Relaxed crystal structures

NiVF4 (I4/mmm), relaxed in r2SCAN+U:
{"group": "I4/mmm", "cell": {"a": 4.285, "c": 7.751}, "sites": [["Ni", "2a", 0, 0, 0], ["V", "2b", 0, 0, 0.5], ["F", "4c", 0, 0.5, 0], ["F", "4e", 0, 0, 0.2413]]}

NiVF4 (P21/c), relaxed in r2SCAN+U:
{"group": "P2_1/c", "cell": {"a": 5.665, "b": 4.757, "c": 5.666, "beta": 112.13}, "sites": [["Ni", "2a", 0, 0, 0], ["V", "2d", 0.5, 0, 0.5], ["F", "4e", 0.8565, 0.3007, 0.1582], ["F", "4e", 0.3427, 0.3168, 0.6409]]}

NiVF4 (P2/c), relaxed in r2SCAN+U:
{"group": "P2/c", "cell": {"a": 4.64, "b": 5.748, "c": 5.21, "beta": 89.52}, "sites": [["Ni", "2f", 0.5, 0.6417, 0.25], ["V", "2e", 0, 0.1474, 0.25], ["F", "4g", 0.2426, 0.1207, 0.9126], ["F", "4g", 0.2693, 0.3877, 0.4239]]}

NiVF4 (Pmna), relaxed in r2SCAN+U:
{"group": "Pmna", "cell": {"a": 5.548, "b": 6.689, "c": 4.804}, "sites": [["V", "2a", 0, 0, 0], ["Ni", "2d", 0, 0.5, 0], ["F", "4g", 0.25, 0.0984, 0.25], ["F", "4h", 0, 0.2588, 0.8183]]}

NiF (P42/mmc), relaxed in r2SCAN+U:
{"group": "P4_2/mmc", "cell": {"a": 2.963, "c": 5.621}, "sites": [["Ni", "2c", 0, 0.5, 0], ["F", "2e", 0, 0, 0.25]]}

NiVF4 (P21212), relaxed in r2SCAN+U:
{"group": "P2_12_12", "cell": {"a": 5.257, "b": 4.598, "c": 5.754}, "sites": [["Ni", "2a", 0, 0, 0.8986], ["V", "2b", 0, 0.5, 0.3917], ["F", "4c", 0.1739, 0.261, 0.1273], ["F", "4c", 0.3373, 0.7317, 0.36]]}

NiVF4 (P-421m), relaxed in r2SCAN+U:
{"group": "P-42_1m", "cell": {"a": 4.732, "c": 6.321}, "sites": [["Ni", "2c", 0, 0.5, 0.1227], ["V", "2c", 0, 0.5, 0.6291], ["F", "4e", 0.3005, 0.8005, 0.1171], ["F", "4e", 0.308, 0.808, 0.6313]]}

MgF2 (P42/mnm), relaxed in r2SCAN+U:
{"group": "P4_2/mnm", "cell": {"a": 4.622, "c": 3.046}, "sites": [["Mg", "2a", 0, 0, 0], ["F", "4f", 0.303, 0.303, 0]]}

MgF2 (Pbcn), relaxed in r2SCAN+U:
{"group": "Pbcn", "cell": {"a": 4.582, "b": 5.554, "c": 5.045}, "sites": [["Mg", "4c", 0, 0.1565, 0.25], ["F", "8d", 0.2703, 0.3849, 0.4178]]}

NiVF4 (P-421m), relaxed in r2SCAN+U:
{"group": "P-42_1m", "cell": {"a": 4.733, "c": 18.957}, "sites": [["Ni", "2c", 0, 0.5, 0.0391], ["Ni", "2c", 0, 0.5, 0.7137], ["Ni", "2c", 0, 0.5, 0.8789], ["V", "2c", 0, 0.5, 0.2027], ["V", "2c", 0, 0.5, 0.3709], ["V", "2c", 0, 0.5, 0.5438], ["F", "4e", 0.1917, 0.6917, 0.6309], ["F", "4e", 0.1911, 0.6911, 0.7965], ["F", "4e", 0.1934, 0.6934, 0.4571], ["F", "4e", 0.198, 0.698, 0.9595], ["F", "4e", 0.1999, 0.6999, 0.1188], ["F", "4e", 0.2007, 0.7007, 0.2867]]}
